Relaxed structures from a DFT study of these cases:
- MoF6 adsorbed on a full inhibitor layer of ethanol (bound by EtOH → C2H5O* + ½ H2; 6.7 per nm²) on bare TiN(100)
- the reaction MoF6 → MoF6* (between the inhibitors) at a full inhibitor layer of ethanol (bound by EtOH → C2H5O* + ½ H2; 6.7 per nm²) on bare TiN(100)
- the reaction [C2H5O]* + MoF6 → F* + [C2H5O]MoF5 at a full inhibitor layer of ethanol (bound by EtOH → C2H5O* + ½ H2; 6.7 per nm²) on bare TiN(100)
- MoF6 adsorbed on a full inhibitor layer of ethanol (bound by EtOH → C2H5O* + ½ H2; 6.7 per nm²), less one molecule per cell, on bare TiN(100)

They can include metastable forms and reference structures, such as a clean host or a free molecule. Learned potentials proposed many of the starting structures, and made any amorphous part.

A slab (C24F6H60MoN80O12Ti80), relaxed in r2SCAN+rVV10 with the first 80 atoms held:
263
Lattice="13.3585 0 0 0 13.3585 0 0 0 27.5" pbc="T T F"
N 0 0 6
N 6.679 0 6
Ti 4.676 0.668 6
Ti 11.355 0.668 6
N 2.672 1.336 6
N 9.351 1.336 6
Ti 0.668 2.004 6
Ti 7.347 2.004 6
N 5.343 2.672 6
N 12.023 2.672 6
Ti 3.34 3.34 6
Ti 10.019 3.34 6
N 1.336 4.008 6
N 8.015 4.008 6
Ti 6.011 4.676 6
Ti 12.691 4.676 6
N 4.008 5.343 6
N 10.687 5.343 6
Ti 2.004 6.011 6
Ti 8.683 6.011 6
N 0 6.679 6
N 6.679 6.679 6
Ti 4.676 7.347 6
Ti 11.355 7.347 6
N 2.672 8.015 6
N 9.351 8.015 6
Ti 0.668 8.683 6
Ti 7.347 8.683 6
N 5.343 9.351 6
N 12.023 9.351 6
Ti 3.34 10.019 6
Ti 10.019 10.019 6
N 1.336 10.687 6
N 8.015 10.687 6
Ti 6.011 11.355 6
Ti 12.691 11.355 6
N 4.008 12.023 6
N 10.687 12.023 6
Ti 2.004 12.691 6
Ti 8.683 12.691 6
Ti 0 0 8.112
Ti 6.679 0 8.112
N 4.676 0.668 8.112
N 11.355 0.668 8.112
Ti 2.672 1.336 8.112
Ti 9.351 1.336 8.112
N 0.668 2.004 8.112
N 7.347 2.004 8.112
Ti 5.343 2.672 8.112
Ti 12.023 2.672 8.112
N 3.34 3.34 8.112
N 10.019 3.34 8.112
Ti 1.336 4.008 8.112
Ti 8.015 4.008 8.112
N 6.011 4.676 8.112
N 12.691 4.676 8.112
Ti 4.008 5.343 8.112
Ti 10.687 5.343 8.112
N 2.004 6.011 8.112
N 8.683 6.011 8.112
Ti 0 6.679 8.112
Ti 6.679 6.679 8.112
N 4.676 7.347 8.112
N 11.355 7.347 8.112
Ti 2.672 8.015 8.112
Ti 9.351 8.015 8.112
N 0.668 8.683 8.112
N 7.347 8.683 8.112
Ti 5.343 9.351 8.112
Ti 12.023 9.351 8.112
N 3.34 10.019 8.112
N 10.019 10.019 8.112
Ti 1.336 10.687 8.112
Ti 8.015 10.687 8.112
N 6.011 11.355 8.112
N 12.691 11.355 8.112
Ti 4.008 12.023 8.112
Ti 10.687 12.023 8.112
N 2.004 12.691 8.112
N 8.683 12.691 8.112
Ti 4.671 0.641 10.222
Ti 11.349 0.678 10.218
N 9.347 1.333 10.245
Ti 0.669 2.008 10.216
Ti 7.347 2.003 10.231
N 5.346 2.673 10.247
Ti 3.341 3.331 10.225
Ti 10.024 3.367 10.219
N 1.333 4.02 10.24
Ti 12.654 4.646 10.212
Ti 6.02 4.71 10.225
Ti 2.042 6.037 10.218
Ti 8.673 5.974 10.225
N 0.003 6.669 10.236
Ti 4.668 7.318 10.223
Ti 11.35 7.362 10.222
N 9.349 8.014 10.249
Ti 0.67 8.683 10.216
Ti 7.351 8.684 10.23
N 5.347 9.351 10.245
Ti 3.343 10.008 10.219
Ti 10.024 10.046 10.224
N 1.333 10.699 10.235
Ti 12.648 11.324 10.211
Ti 6.02 11.392 10.225
Ti 8.674 12.648 10.227
Ti 2.045 12.718 10.209
N 0.003 13.347 10.234
N 6.683 0.005 10.263
N 2.675 1.342 10.254
N 12.019 2.666 10.251
N 8.012 4.001 10.261
N 4.011 5.336 10.267
N 10.684 5.351 10.261
N 6.682 6.685 10.261
N 2.675 8.02 10.252
N 12.019 9.346 10.256
N 8.012 10.679 10.267
N 4.012 12.016 10.263
N 10.682 12.028 10.265
Ti -0.001 0.015 12.201
Ti 9.354 1.34 12.214
Ti 5.342 2.669 12.22
Ti 1.329 3.99 12.225
Ti 0 6.702 12.204
Ti 9.358 8.018 12.224
Ti 5.34 9.349 12.212
Ti 1.338 10.671 12.204
N 4.673 0.682 12.314
N 11.362 0.675 12.29
N 0.667 2 12.289
N 7.347 2 12.308
N 3.332 3.328 12.31
N 10.024 3.322 12.304
N 6.019 4.663 12.307
N 12.701 4.678 12.291
N 1.988 6.014 12.324
N 8.68 6.02 12.3
N 4.671 7.362 12.311
N 11.366 7.363 12.306
N 0.67 8.685 12.294
N 7.347 8.684 12.303
N 3.334 10.008 12.303
N 10.026 10.006 12.325
N 6.008 11.343 12.3
N 12.705 11.36 12.305
N 1.985 12.687 12.303
N 8.681 12.698 12.306
Ti 10.709 5.331 12.536
Ti 3.989 12.029 12.544
Ti 2.667 1.342 12.574
Ti 12.028 2.662 12.595
Ti 8.009 4.002 12.599
Ti 3.988 5.351 12.551
Ti 6.694 6.679 12.581
Ti 2.67 8.027 12.594
Ti 12.03 9.351 12.588
Ti 8.003 10.672 12.626
Ti 10.698 12.02 12.558
Ti 6.691 13.355 12.593
O 10.699 5.521 14.333
O 3.966 11.862 14.346
O 6.65 0.105 14.391
O 2.507 1.262 14.374
O 12.111 2.683 14.37
O 8.077 3.891 14.382
O 4.025 5.162 14.356
O 6.658 6.802 14.374
O 2.558 7.995 14.393
O 12.234 9.455 14.39
O 7.963 10.649 14.394
O 10.695 12.251 14.361
H 10.598 0.913 14.698
H 4.46 3.195 14.721
H 0.263 4.866 14.738
H 10.298 7.495 14.696
H 1.296 3.395 14.889
H 0.809 9.883 14.928
H 4.211 9.894 14.857
H 0.62 0.766 15.008
H 13.016 11.251 14.972
H 1.844 12.826 15.081
H 9.152 13.335 15.148
H 6.248 1.929 15.216
C 4.647 4.193 15.164
H 5.729 4.377 15.156
H 2.046 6.199 15.201
H 9.067 6.33 15.25
C 10.148 6.507 15.171
H 0.77 7.443 15.233
H 4.947 7.522 15.216
H 6.321 8.651 15.165
C 13.136 10.181 15.196
C 4.462 10.897 15.238
C 10.252 13.33 15.152
C 1.675 0.538 15.253
H 4.929 0.739 15.289
H 8.546 2.148 15.332
C 6.033 7.604 15.347
H 5.554 10.996 15.265
C 6.014 0.869 15.39
C 8.722 3.228 15.447
H 9.799 3.406 15.357
C 0.508 4 15.358
C 1.85 7.261 15.371
C 12.614 3.184 15.586
H 10.139 9.875 15.662
C 8.152 10.676 15.78
H 8.869 8.67 15.933
H 11.845 3.806 16.049
H 8.425 11.692 16.075
C 9.205 9.675 16.187
H 12.805 2.342 16.261
H 0.888 4.375 16.309
H 7.197 10.444 16.271
H 11.9 6.653 16.409
C 10.825 6.505 16.522
H 3.044 3.926 16.588
C 4.098 4.196 16.576
H 2.779 10.966 16.58
C 3.866 11.064 16.619
C 10.792 13.25 16.565
H 11.885 13.221 16.552
C 1.963 0.898 16.693
C 6.435 7.188 16.748
C 12.898 9.934 16.671
C 6.482 0.464 16.773
C 8.208 3.699 16.79
C 2.272 7.648 16.771
H 7.552 0.642 16.898
H 3.011 0.698 16.925
H 1.758 1.947 16.893
H 7.142 3.487 16.9
H 8.359 4.773 16.903
H 6.181 6.143 16.924
H 7.507 7.307 16.908
H 3.334 7.444 16.915
H 12.965 8.872 16.911
H 4.207 5.18 17.032
H 10.667 5.556 17.037
H 2.095 8.708 16.957
H 11.913 10.295 16.963
H 4.107 12.043 17.034
H 6.286 12.765 16.953
H 10.487 0.769 17.14
H 10.433 12.355 17.077
H 4.639 3.473 17.19
H 10.435 7.304 17.155
H 9.377 9.716 17.265
H 4.252 10.297 17.294
H 0.286 10.47 17.263
H 1.342 0.305 17.369
H 5.952 1.044 17.533
H 1.705 7.067 17.502
H 5.91 7.799 17.486
H 8.751 3.197 17.593
F 13.178 5.354 18.198
F 11.212 3.572 18.362
F 0.353 2.847 18.657
Mo 12.613 4.112 19.496
F 11.501 5.41 20.21
F 0.655 4.627 20.59
F 12.067 2.856 20.74

A slab (C24F6H60MoN80O12Ti80), relaxed in r2SCAN+rVV10 with the first 80 atoms held:
263
Lattice="13.3585 0 0 0 13.3585 0 0 0 27.5" pbc="T T F"
N 0 0 6
N 6.679 0 6
Ti 4.676 0.668 6
Ti 11.355 0.668 6
N 2.672 1.336 6
N 9.351 1.336 6
Ti 0.668 2.004 6
Ti 7.347 2.004 6
N 5.343 2.672 6
N 12.023 2.672 6
Ti 3.34 3.34 6
Ti 10.019 3.34 6
N 1.336 4.008 6
N 8.015 4.008 6
Ti 6.011 4.676 6
Ti 12.691 4.676 6
N 4.008 5.343 6
N 10.687 5.343 6
Ti 2.004 6.011 6
Ti 8.683 6.011 6
N 0 6.679 6
N 6.679 6.679 6
Ti 4.676 7.347 6
Ti 11.355 7.347 6
N 2.672 8.015 6
N 9.351 8.015 6
Ti 0.668 8.683 6
Ti 7.347 8.683 6
N 5.343 9.351 6
N 12.023 9.351 6
Ti 3.34 10.019 6
Ti 10.019 10.019 6
N 1.336 10.687 6
N 8.015 10.687 6
Ti 6.011 11.355 6
Ti 12.691 11.355 6
N 4.008 12.023 6
N 10.687 12.023 6
Ti 2.004 12.691 6
Ti 8.683 12.691 6
Ti 0 0 8.112
Ti 6.679 0 8.112
N 4.676 0.668 8.112
N 11.355 0.668 8.112
Ti 2.672 1.336 8.112
Ti 9.351 1.336 8.112
N 0.668 2.004 8.112
N 7.347 2.004 8.112
Ti 5.343 2.672 8.112
Ti 12.023 2.672 8.112
N 3.34 3.34 8.112
N 10.019 3.34 8.112
Ti 1.336 4.008 8.112
Ti 8.015 4.008 8.112
N 6.011 4.676 8.112
N 12.691 4.676 8.112
Ti 4.008 5.343 8.112
Ti 10.687 5.343 8.112
N 2.004 6.011 8.112
N 8.683 6.011 8.112
Ti 0 6.679 8.112
Ti 6.679 6.679 8.112
N 4.676 7.347 8.112
N 11.355 7.347 8.112
Ti 2.672 8.015 8.112
Ti 9.351 8.015 8.112
N 0.668 8.683 8.112
N 7.347 8.683 8.112
Ti 5.343 9.351 8.112
Ti 12.023 9.351 8.112
N 3.34 10.019 8.112
N 10.019 10.019 8.112
Ti 1.336 10.687 8.112
Ti 8.015 10.687 8.112
N 6.011 11.355 8.112
N 12.691 11.355 8.112
Ti 4.008 12.023 8.112
Ti 10.687 12.023 8.112
N 2.004 12.691 8.112
N 8.683 12.691 8.112
Ti 4.671 0.639 10.222
Ti 11.35 0.681 10.218
N 9.348 1.335 10.246
Ti 0.67 2.01 10.219
Ti 7.348 2.005 10.229
N 5.344 2.673 10.248
Ti 3.338 3.333 10.227
Ti 10.022 3.371 10.223
N 1.331 4.02 10.242
Ti 12.652 4.646 10.219
Ti 6.018 4.712 10.225
Ti 2.042 6.034 10.221
Ti 8.671 5.971 10.221
N 0.003 6.669 10.235
Ti 4.666 7.317 10.225
Ti 11.349 7.356 10.222
N 9.347 8.013 10.245
Ti 0.672 8.682 10.214
Ti 7.347 8.682 10.229
N 5.347 9.351 10.246
Ti 3.347 10.008 10.22
Ti 10.026 10.047 10.219
N 1.334 10.698 10.235
Ti 12.652 11.326 10.208
Ti 6.019 11.391 10.222
Ti 2.046 12.718 10.211
Ti 8.673 12.653 10.222
N 0.004 13.349 10.235
N 6.682 0.006 10.261
N 2.675 1.342 10.256
N 12.017 2.666 10.253
N 8.01 4 10.261
N 4.01 5.336 10.268
N 10.681 5.35 10.264
N 6.68 6.685 10.26
N 2.675 8.019 10.252
N 12.021 9.345 10.254
N 8.012 10.68 10.261
N 4.013 12.016 10.264
N 10.684 12.03 10.262
Ti -0.001 0.018 12.203
Ti 9.354 1.336 12.216
Ti 5.339 2.67 12.216
Ti 1.328 3.987 12.235
Ti -0.001 6.699 12.201
Ti 9.355 8.021 12.211
Ti 5.343 9.345 12.214
Ti 1.34 10.675 12.202
N 4.672 0.681 12.311
N 11.362 0.678 12.292
N 0.666 1.999 12.292
N 7.346 2.002 12.303
N 3.333 3.327 12.315
N 10.018 3.329 12.315
N 6.013 4.663 12.311
N 12.697 4.679 12.283
N 1.985 6.015 12.322
N 8.675 6.02 12.302
N 4.672 7.361 12.313
N 11.361 7.361 12.309
N 0.672 8.684 12.292
N 7.348 8.681 12.3
N 3.338 10.01 12.304
N 10.028 10.004 12.308
N 6.016 11.34 12.31
N 12.711 11.362 12.305
N 1.989 12.685 12.308
N 8.68 12.699 12.301
Ti 10.707 12.015 12.534
Ti 6.692 0.002 12.588
Ti 2.672 1.336 12.574
Ti 12.02 2.661 12.597
Ti 8.003 3.995 12.611
Ti 3.987 5.349 12.567
Ti 10.69 5.343 12.574
Ti 6.698 6.677 12.586
Ti 2.666 8.029 12.609
Ti 12.036 9.352 12.58
Ti 8.007 10.684 12.584
Ti 3.995 12.022 12.562
O 10.697 12.212 14.341
O 6.655 0.107 14.376
O 2.519 1.264 14.378
O 12.116 2.682 14.378
O 8.046 3.875 14.393
O 4.007 5.181 14.365
O 10.767 5.537 14.351
O 6.662 6.816 14.382
O 2.56 8.017 14.395
O 12.206 9.456 14.371
O 8.088 10.543 14.374
O 3.996 11.866 14.359
H 10.183 0.818 14.635
H 0.43 4.839 14.565
H 1.352 3.295 14.765
H 4.387 3.242 14.892
H 10.91 7.514 14.876
H 0.621 0.801 14.999
H 4.201 9.935 14.999
H 6.208 8.683 15.079
H 0.694 9.915 15.125
H 9.869 9.909 15.148
H 1.83 12.853 15.121
C 0.622 3.981 15.215
H 5.694 4.417 15.213
H 4.9 7.479 15.163
H 8.553 8.71 15.162
H 12.833 11.219 15.176
C 10.127 13.2 15.157
C 1.67 0.572 15.265
H 6.187 1.876 15.276
H 8.593 2.142 15.316
C 4.608 4.263 15.251
C 11.037 6.523 15.327
C 5.977 7.629 15.306
C 8.795 9.775 15.322
C 12.989 10.141 15.318
C 4.498 10.951 15.304
H 5.595 11.012 15.293
H 9.067 12.962 15.309
H 4.944 0.611 15.36
C 6.023 0.799 15.425
H 2.174 6.315 15.443
H 0.837 7.484 15.368
C 8.666 3.226 15.478
C 12.682 3.266 15.529
H 9.728 3.497 15.473
C 1.926 7.379 15.487
H 12.087 6.437 15.626
H 11.957 3.967 15.951
H 1.06 4.372 16.13
H 9.094 6.395 16.197
H 11.921 0.225 16.281
H 12.847 2.479 16.272
C 10.134 6.367 16.525
C 10.874 13.331 16.467
C 1.939 0.959 16.704
H 3.034 4.137 16.74
C 4.085 4.412 16.665
C 6.379 7.311 16.731
C 12.613 9.734 16.728
C 8.425 10.189 16.731
H 2.861 11.189 16.689
C 3.952 11.239 16.688
C 6.575 0.37 16.77
C 8.019 3.592 16.798
C 2.373 7.975 16.803
H 7.626 0.646 16.873
H 1.731 2.012 16.894
H 6.996 3.22 16.856
H 8 4.673 16.927
H 6.216 6.254 16.945
H 7.428 7.539 16.911
H 3.455 7.889 16.909
H 12.779 8.668 16.896
H 2.105 9.03 16.867
H 11.56 9.954 16.913
H 7.353 10.071 16.905
H 8.686 11.235 16.9
H 6.494 12.647 16.886
H 2.983 0.765 16.954
H 4.194 5.44 17.014
H 10.318 5.427 17.046
H 4.25 12.23 17.028
H 10.839 12.396 17.03
H 10.441 0.765 17.082
H 10.312 7.179 17.234
H 4.648 3.763 17.34
H 1.313 0.364 17.375
H 5.78 7.897 17.432
H 4.326 10.503 17.403
F 13.29 6 17.451
H 8.958 9.577 17.461
H 13.21 10.29 17.455
H 6.017 0.849 17.578
H 8.591 3.162 17.623
H 1.903 7.445 17.632
F 1.005 3.858 18.475
F 11.756 4.124 18.534
Mo 13.192 5.163 19.149
F 1.276 6.21 19.684
F 11.991 6.473 19.688
F 13.159 4.326 20.796

A slab (C24H60N80O12Ti80), relaxed in r2SCAN+rVV10 with the first 80 atoms held:
256
Lattice="13.3585 0 0 0 13.3585 0 0 0 25" pbc="T T F"
N 0 0 6
N 6.679 0 6
Ti 4.676 0.668 6
Ti 11.355 0.668 6
N 2.672 1.336 6
N 9.351 1.336 6
Ti 0.668 2.004 6
Ti 7.347 2.004 6
N 5.343 2.672 6
N 12.023 2.672 6
Ti 3.34 3.34 6
Ti 10.019 3.34 6
N 1.336 4.008 6
N 8.015 4.008 6
Ti 6.011 4.676 6
Ti 12.691 4.676 6
N 4.008 5.343 6
N 10.687 5.343 6
Ti 2.004 6.011 6
Ti 8.683 6.011 6
N 0 6.679 6
N 6.679 6.679 6
Ti 4.676 7.347 6
Ti 11.355 7.347 6
N 2.672 8.015 6
N 9.351 8.015 6
Ti 0.668 8.683 6
Ti 7.347 8.683 6
N 5.343 9.351 6
N 12.023 9.351 6
Ti 3.34 10.019 6
Ti 10.019 10.019 6
N 1.336 10.687 6
N 8.015 10.687 6
Ti 6.011 11.355 6
Ti 12.691 11.355 6
N 4.008 12.023 6
N 10.687 12.023 6
Ti 2.004 12.691 6
Ti 8.683 12.691 6
Ti 0 0 8.112
Ti 6.679 0 8.112
N 4.676 0.668 8.112
N 11.355 0.668 8.112
Ti 2.672 1.336 8.112
Ti 9.351 1.336 8.112
N 0.668 2.004 8.112
N 7.347 2.004 8.112
Ti 5.343 2.672 8.112
Ti 12.023 2.672 8.112
N 3.34 3.34 8.112
N 10.019 3.34 8.112
Ti 1.336 4.008 8.112
Ti 8.015 4.008 8.112
N 6.011 4.676 8.112
N 12.691 4.676 8.112
Ti 4.008 5.343 8.112
Ti 10.687 5.343 8.112
N 2.004 6.011 8.112
N 8.683 6.011 8.112
Ti 0 6.679 8.112
Ti 6.679 6.679 8.112
N 4.676 7.347 8.112
N 11.355 7.347 8.112
Ti 2.672 8.015 8.112
Ti 9.351 8.015 8.112
N 0.668 8.683 8.112
N 7.347 8.683 8.112
Ti 5.343 9.351 8.112
Ti 12.023 9.351 8.112
N 3.34 10.019 8.112
N 10.019 10.019 8.112
Ti 1.336 10.687 8.112
Ti 8.015 10.687 8.112
N 6.011 11.355 8.112
N 12.691 11.355 8.112
Ti 4.008 12.023 8.112
Ti 10.687 12.023 8.112
N 2.004 12.691 8.112
N 8.683 12.691 8.112
Ti 4.671 0.642 10.222
Ti 11.35 0.682 10.218
N 9.347 1.335 10.245
Ti 0.667 2.006 10.219
Ti 7.347 2.005 10.231
N 5.345 2.673 10.248
Ti 3.342 3.329 10.223
Ti 10.023 3.37 10.226
N 1.332 4.019 10.237
Ti 12.649 4.646 10.218
Ti 6.02 4.711 10.224
Ti 2.041 6.038 10.217
Ti 8.674 5.973 10.222
N 0.002 6.668 10.235
Ti 4.67 7.319 10.222
Ti 11.349 7.353 10.225
N 9.348 8.012 10.245
Ti 0.67 8.683 10.213
Ti 7.347 8.681 10.229
N 5.348 9.352 10.245
Ti 3.346 10.009 10.218
Ti 10.025 10.045 10.219
N 1.334 10.699 10.233
Ti 12.653 11.327 10.208
Ti 6.02 11.392 10.221
Ti 2.044 12.72 10.21
Ti 8.672 12.655 10.223
N 0.003 13.349 10.234
N 6.681 0.007 10.264
N 2.674 1.343 10.256
N 12.017 2.667 10.259
N 8.011 4 10.264
N 4.01 5.336 10.268
N 10.683 5.35 10.271
N 6.682 6.684 10.262
N 2.676 8.02 10.254
N 12.02 9.344 10.257
N 8.012 10.68 10.262
N 4.012 12.017 10.265
N 10.683 12.03 10.263
Ti 13.355 0.016 12.202
Ti 9.354 1.336 12.217
Ti 5.338 2.671 12.22
Ti 1.332 3.989 12.214
Ti 0.002 6.698 12.201
Ti 9.355 8.019 12.213
Ti 5.343 9.347 12.214
Ti 1.34 10.675 12.201
N 4.668 0.683 12.316
N 11.36 0.676 12.293
N 0.664 2.002 12.294
N 7.346 2.002 12.307
N 3.33 3.327 12.309
N 10.022 3.331 12.322
N 6.016 4.666 12.307
N 12.704 4.674 12.3
N 1.987 6.014 12.325
N 8.68 6.018 12.31
N 4.673 7.36 12.314
N 11.36 7.358 12.321
N 0.671 8.684 12.291
N 7.348 8.681 12.302
N 3.337 10.01 12.303
N 10.028 10.004 12.309
N 6.016 11.342 12.31
N 12.708 11.361 12.307
N 1.989 12.69 12.31
N 8.677 12.699 12.305
Ti 3.987 5.355 12.536
Ti 3.991 12.027 12.54
Ti 10.706 12.012 12.522
Ti 6.689 0.001 12.583
Ti 2.667 1.34 12.568
Ti 12.023 2.661 12.597
Ti 8.003 3.999 12.592
Ti 10.697 5.342 12.574
Ti 6.697 6.676 12.579
Ti 2.669 8.03 12.57
Ti 12.035 9.352 12.561
Ti 8.005 10.685 12.57
O 10.693 12.197 14.345
O 6.644 0.092 14.382
O 2.498 1.279 14.391
O 12.08 2.63 14.401
O 8.021 3.883 14.39
O 4.009 5.167 14.356
O 10.8 5.501 14.378
O 6.66 6.804 14.388
O 2.554 8.022 14.388
O 12.205 9.451 14.374
O 8.08 10.539 14.373
O 3.983 11.861 14.353
H 10.163 0.803 14.612
H 4.494 3.202 14.689
H 0.192 4.83 14.767
H 4.249 9.894 14.846
H 0.59 0.762 14.943
H 11.1 7.45 14.948
H 1.231 3.393 15.026
H 1.811 12.82 15.02
H 0.733 7.468 15.146
H 4.877 7.485 15.115
H 6.21 8.663 15.108
H 8.536 8.678 15.102
H 0.715 9.907 15.084
H 9.864 9.866 15.109
H 12.892 11.248 15.058
C 10.088 13.184 15.13
C 1.639 0.529 15.211
H 8.467 2.081 15.239
C 4.642 4.2 15.15
H 5.718 4.41 15.173
H 2.011 6.223 15.168
C 4.502 10.895 15.23
H 9.023 12.946 15.246
H 4.908 0.553 15.346
H 6.14 1.83 15.32
C 1.808 7.287 15.324
C 5.951 7.609 15.297
C 8.789 9.738 15.285
C 13.015 10.175 15.26
H 5.597 10.992 15.253
C 5.984 0.747 15.432
C 8.603 3.155 15.436
H 9.68 3.361 15.439
C 0.412 3.996 15.436
C 11.077 6.443 15.381
C 12.523 3.155 15.617
H 12.084 6.251 15.783
H 11.721 3.767 16.049
H 9.051 6.45 16.065
H 11.845 0.182 16.318
H 12.717 2.326 16.311
H 0.748 4.413 16.389
H 3.002 3.886 16.509
C 4.055 4.161 16.547
C 10.052 6.366 16.491
C 10.785 13.321 16.469
H 2.822 10.963 16.576
C 3.911 11.047 16.617
C 1.872 0.832 16.677
C 6.291 7.25 16.731
C 2.173 7.684 16.74
C 12.634 9.873 16.696
C 8.433 10.116 16.709
C 6.518 0.285 16.774
H 6.938 3.188 16.823
C 7.979 3.51 16.774
H 2.911 0.625 16.939
H 7.57 0.554 16.893
H 1.665 1.879 16.904
H 8.01 4.586 16.935
H 6.096 6.192 16.912
H 3.232 7.492 16.92
H 1.979 8.743 16.915
H 12.759 8.811 16.918
H 7.363 9.994 16.89
H 11.59 10.143 16.865
H 8.694 11.159 16.896
H 6.433 12.56 16.864
H 10.344 0.777 17.05
H 4.142 5.136 17.028
H 10.12 5.417 17.025
H 7.339 7.449 16.952
H 4.165 12.017 17.045
H 10.704 12.399 17.046
H 4.578 3.422 17.16
H 10.206 7.178 17.208
H 1.228 0.206 17.3
H 4.291 10.266 17.28
H 5.68 7.838 17.421
H 8.976 9.488 17.42
H 13.256 10.447 17.388
H 1.591 7.104 17.461
H 5.953 0.748 17.588
H 8.524 3.018 17.584
